Relaxed point defects in KSiTe2 (Fmm2)

Each is one defect in a periodic cell, named by the atoms that it adds and removes. Nearby atoms may have rearranged, and its site needn't be the most stable one. Unless it was free, the lattice is the bulk crystal's, which may come from another functional.

Te in place of one Si atom (K12Si11Te25, charge +2), loosely relaxed in r2SCAN:
48
Lattice="-6.9449 6.8968 0 6.9449 6.8968 0 0 6.8968 -19.2509" pbc="T T T"
K 1.885 13.679 -18.66
K -1.942 13.838 -18.42
Si 5.398 13.677 -17.798
Te -5.747 13.852 -17.461
Te 0.067 11.42 -16.568
Te 0.036 16.221 -16.583
K -3.419 10.104 -16.122
K 3.445 10.215 -15.702
Te 4.319 13.675 -15.647
Te -3.83 13.325 -14.953
Si 0.032 12.678 -14.47
Si 0.104 15.113 -14.406
Te -2.083 12.117 -13.09
Te 2.078 15.653 -12.872
Te -1.713 16.047 -12.827
Te 1.627 11.693 -12.745
K -2.088 6.738 -11.839
K 1.846 7.015 -11.709
Si 1.157 13.794 -11.351
Si -1.247 14.037 -11.38
Te -0.071 4.5 -9.999
Te -0.128 9.329 -10.012
K -3.588 10.325 -9.447
K 3.396 10.364 -9.307
Te -2.536 13.819 -9.337
Te 2.366 13.777 -9.245
Si -0.023 5.696 -7.866
Si -0.069 8.146 -7.867
Te 1.924 4.957 -6.373
Te 1.871 8.901 -6.363
Te -1.906 4.937 -6.305
Te -1.955 8.872 -6.299
K -1.961 13.822 -5.722
K -4.889 6.902 -5.588
Si 1.244 6.918 -4.877
Si -1.203 6.91 -4.819
Te 0.09 2.393 -3.633
Te 0.156 11.401 -3.647
K 3.617 10.338 -3.273
K -3.33 10.381 -3.234
Te 2.632 6.925 -2.863
Te -2.473 6.895 -2.723
Si -0.048 1.201 -1.526
Si 0.029 12.571 -1.528
Te 1.818 2.11 -0.023
Te -4.946 4.989 0
Te 4.922 8.774 -0.012
Te -1.849 11.667 -0.023

Te in place of one Si atom (K12Si11Te25, charge -2), relaxed in r2SCAN:
48
Lattice="-6.9449 6.8968 0 6.9449 6.8968 0 0 6.8968 -19.2509" pbc="T T T"
Te 1.908 8.891 -19.182
Te -1.943 8.977 -19.145
Te 4.921 11.955 -19.095
Te 1.834 18.764 -19.12
K 1.985 13.978 -18.565
K -2.055 13.854 -18.511
Si -5.759 13.863 -17.667
Si 5.688 13.916 -17.64
Te 0.056 11.525 -16.697
Te -0.011 16.164 -16.385
K -3.484 10.441 -15.956
K 3.525 10.445 -15.98
Te -4.427 13.915 -15.617
Te 4.423 13.928 -15.555
Si 0.086 12.493 -14.452
Si -0.036 14.91 -14.269
Te -1.757 11.486 -12.997
Te 2.054 11.735 -13.016
Te -2.021 15.436 -12.759
Te 1.873 15.616 -12.705
K -4.836 12.811 -12.14
K -1.963 6.782 -11.815
Si -1.221 13.405 -11.393
Si 1.214 13.507 -11.361
Te 0.812 8.834 -11.183
Te -0.144 4.197 -9.966
Te -2.455 13.163 -9.301
K 3.47 9.788 -9.182
Te 2.387 13.286 -9.24
K -3.816 9.848 -9.05
Te -0.503 8.284 -8.807
Si -0.148 5.844 -8.135
Te 1.837 5.489 -6.556
Te -1.9 5.294 -6.366
Te -2.43 9.334 -5.953
Te 2.221 9.503 -5.966
K 4.793 7.037 -5.45
K -4.905 6.839 -5.389
Si 1.167 7.464 -4.998
Si -1.27 7.371 -4.944
Te -0.054 2.408 -3.609
Te -0.123 11.525 -3.529
K -3.605 10.396 -2.97
K 3.453 10.377 -2.915
Te 2.286 6.912 -2.831
Te -2.359 6.898 -2.748
Si -0.045 1.292 -1.446
Si -0.094 12.652 -1.402

Te in place of one Si atom (K12Si11Te25, charge -4), loosely relaxed in r2SCAN:
48
Lattice="-6.9449 6.8968 0 6.9449 6.8968 0 0 6.8968 -19.2509" pbc="T T T"
Te -1.66 18.725 -19.184
K 1.95 13.226 -18.863
K -2.432 14.043 -18.391
Si 5.847 13.918 -17.501
Te -0.404 11.437 -16.493
K -3.936 10.502 -16.336
Te -0.556 16.145 -16.29
K 3.018 10.508 -16.22
Te 3.723 13.951 -16.023
Te -4.031 14.09 -15.288
Te -6.254 12.525 -14.835
Si -0.251 12.504 -14.306
Si -0.262 14.947 -14.21
Te 1.785 11.635 -12.892
K -2.001 6.722 -12.763
Te 1.807 15.645 -12.779
Te -2.031 11.696 -12.629
Te -1.944 15.682 -12.407
K 2.084 6.869 -11.981
Si 1.231 13.605 -11.369
Si -1.183 13.607 -11.16
Te 0.041 9.206 -10.164
Te 0.008 4.561 -10.101
K -3.517 10.136 -9.638
K 3.586 10.176 -9.466
Te 2.582 13.573 -9.307
Te -2.391 13.518 -9.017
Si 0.044 8.138 -7.975
Si 0.03 5.705 -7.949
Te 1.953 4.945 -6.451
Te -1.864 8.941 -6.459
Te 1.975 8.907 -6.476
Te -1.901 5.016 -6.417
K -4.836 6.939 -5.536
K -1.893 13.795 -5.49
Si 1.29 6.935 -4.987
Si -1.14 6.985 -4.943
Te 0.132 2.289 -3.734
Te 0.132 11.632 -3.645
K 3.677 10.399 -3.051
Te 2.607 7.027 -2.942
K -3.208 10.466 -2.949
Te -2.341 6.947 -2.845
Si 0.194 1.342 -1.377
Si 0.322 12.684 -1.333
Te -4.609 4.82 -0.259
Te 2.082 2.502 -0.206
Te 4.981 8.852 -0.19

Te in place of one Si atom (K12Si11Te25, charge +1, atomic moments summing to 0.6 μB), loosely relaxed in r2SCAN:
48
Lattice="-6.9449 6.8968 0 6.9449 6.8968 0 0 6.8968 -19.2509" pbc="T T T"
Te -1.857 8.767 -19.144
Te -4.895 11.889 -19.141
K 1.931 13.502 -18.677
K -2.003 13.886 -18.466
Si 5.477 13.583 -17.734
Te -5.796 13.705 -17.277
Te -0.023 16.196 -16.598
Te -0.044 11.435 -16.533
K -3.416 9.961 -16.114
K 3.294 10.013 -15.861
Te 4.202 13.48 -15.678
Te -3.966 13.107 -14.897
Si -0.009 12.7 -14.443
Si 0.038 15.139 -14.402
Te -2.055 12.088 -12.979
Te 1.992 15.771 -12.86
Te 1.698 11.796 -12.777
Te -1.822 16.023 -12.841
K -2.097 6.777 -11.972
K 1.889 7.013 -11.689
Si 1.163 13.865 -11.358
Si -1.254 14.042 -11.366
Te -0.132 9.329 -10.052
Te -0.083 4.531 -10.039
K -3.563 10.375 -9.469
K 3.382 10.399 -9.355
Te 2.407 13.832 -9.263
Te -2.507 13.868 -9.286
Si -0.038 5.701 -7.892
Si -0.077 8.151 -7.9
Te 1.923 4.981 -6.407
Te 1.858 8.912 -6.397
Te -1.923 4.927 -6.334
Te -1.971 8.866 -6.341
K -4.9 6.922 -5.587
K -1.974 13.826 -5.641
Si -1.214 6.905 -4.86
Si 1.229 6.934 -4.905
Te 0.028 2.359 -3.619
Te 0.207 11.469 -3.617
K -3.402 10.408 -3.26
K 3.626 10.351 -3.13
Te 2.593 6.945 -2.878
Te -2.475 6.93 -2.771
Si 0.16 12.655 -1.486
Si 0.152 1.289 -1.419
Te 2.097 2.308 -0.191
Te -1.785 11.696 -0.107

Te in place of one Si atom (K12Si11Te25, charge -1, atomic moments summing to 0.6 μB), relaxed in r2SCAN:
48
Lattice="-6.9449 6.8968 0 6.9449 6.8968 0 0 6.8968 -19.2509" pbc="T T T"
Te 1.902 8.906 -19.184
Te -1.945 8.977 -19.178
Te 4.941 11.946 -19.133
Te 1.853 18.774 -19.118
K -2.047 13.872 -18.455
K 1.984 13.975 -18.514
Si -5.765 13.873 -17.671
Si 5.682 13.918 -17.672
Te 0.057 11.514 -16.673
Te -0.005 16.186 -16.359
K -3.471 10.46 -15.951
K 3.522 10.451 -15.989
Te -4.449 13.937 -15.608
Te 4.39 13.926 -15.602
Si 0.097 12.498 -14.439
Si -0.026 14.92 -14.257
Te -1.723 11.479 -12.956
Te 2.069 11.754 -12.993
Te -2.011 15.423 -12.732
Te 1.867 15.639 -12.676
K -4.805 12.846 -12.194
K -1.995 6.762 -12.006
Si -1.197 13.406 -11.36
Si 1.238 13.525 -11.339
Te 0.721 8.795 -11.09
Te -0.15 4.343 -10.004
K 3.58 9.822 -9.303
Te -2.439 13.186 -9.264
Te 2.476 13.318 -9.239
K -3.845 9.895 -9.065
Te -0.303 8.408 -8.595
Si -0.147 5.829 -8.054
Te 1.791 5.349 -6.473
Te -1.985 5.267 -6.388
Te 1.993 9.334 -6.145
Te -2.391 9.3 -5.946
K 4.806 6.973 -5.504
K -4.963 6.917 -5.408
Si 1.087 7.311 -4.956
Si -1.341 7.292 -4.9
Te -0.05 2.417 -3.626
Te -0.075 11.516 -3.541
K 3.451 10.391 -3.027
K -3.578 10.399 -2.938
Te 2.344 6.984 -2.849
Te -2.424 6.87 -2.719
Si -0.036 1.298 -1.457
Si -0.058 12.654 -1.407

One K vacancy (K23Si24Te48, charge -1), relaxed in r2SCAN:
95
Lattice="0 13.7935 0 -13.8898 0 0 0 6.8968 19.2509" pbc="T T T"
Te -12.043 1.962 0.029
Te -2.038 1.963 0.024
Te -8.856 4.923 0.042
Te -5.053 4.929 0.043
Te -8.858 8.874 0.039
Te -5.055 8.878 0.042
Te -2.033 11.842 0.03
Te -12.04 11.854 0.03
K -5.338 13.803 0.715
K -11.877 6.893 0.821
K -2.029 6.898 0.83
Si -8.184 6.901 1.523
Si -5.741 6.903 1.526
Si -12.743 13.804 1.534
Si -1.308 13.802 1.516
Te -13.869 4.542 2.744
Te -13.865 9.255 2.745
Te -6.856 2.431 2.859
Te -6.857 11.37 2.854
K -10.337 3.299 3.223
K -10.341 10.502 3.222
K -3.436 3.443 3.355
K -3.431 10.369 3.355
Te -9.505 6.906 3.578
Te -4.428 6.906 3.59
Te -2.602 13.803 3.589
Te -11.592 13.802 3.677
Si -13.873 5.676 4.91
Si -13.871 8.115 4.908
Si -6.866 12.567 4.965
Si -6.864 15.021 4.968
Te -1.898 8.86 6.449
Te -11.963 4.927 6.451
Te -1.902 4.928 6.45
Te -11.963 8.865 6.452
Te -8.802 11.83 6.497
Te -4.966 11.829 6.537
Te -8.801 15.753 6.497
Te -4.962 15.758 6.539
K -8.957 6.901 7.193
K -4.909 6.899 7.22
K -11.809 13.792 7.25
K -1.973 13.795 7.18
Si -12.658 6.895 7.937
Si -1.206 6.895 7.937
Si -8.119 13.792 7.991
Si -5.678 13.793 8.013
Te -6.937 4.554 9.148
Te -6.935 9.244 9.148
Te -13.871 11.441 9.176
Te -13.869 16.148 9.176
K -10.39 10.348 9.776
K -3.462 10.352 9.777
K -10.388 17.243 9.774
K -3.463 17.239 9.778
Te -11.367 6.898 10.014
Te -2.501 6.9 10.011
Te -9.434 13.799 10.056
Te -4.389 13.795 10.091
Si -6.944 5.68 11.319
Si -6.942 8.115 11.317
Si -13.883 12.574 11.344
Si -13.881 15.012 11.342
Te -8.858 4.929 12.848
Te -8.855 8.868 12.847
Te -5.03 4.926 12.851
Te -5.03 8.872 12.853
Te -11.979 11.82 12.889
Te -1.902 11.819 12.885
Te -11.98 15.771 12.889
Te -1.9 15.765 12.882
K -11.858 6.891 13.701
K -2.018 6.895 13.662
K -8.962 13.793 13.667
K -4.927 13.789 13.668
Si -5.732 6.898 14.336
Si -8.175 6.898 14.35
Si -12.663 13.795 14.373
Si -1.213 13.794 14.368
Te -0.055 9.248 15.603
Te -6.962 11.437 15.583
Te -6.959 16.154 15.58
Te -0.054 18.342 15.607
K -3.494 10.338 16.205
K -3.488 17.25 16.208
K -10.428 10.299 16.252
K -10.43 17.284 16.258
Te -4.439 6.894 16.408
Te -11.362 13.794 16.441
Te -2.513 13.793 16.439
Te -9.39 6.896 16.451
Si -6.957 12.578 17.75
Si -6.956 15.016 17.747
Si -0.079 8.124 17.785
Si -0.078 19.474 17.786
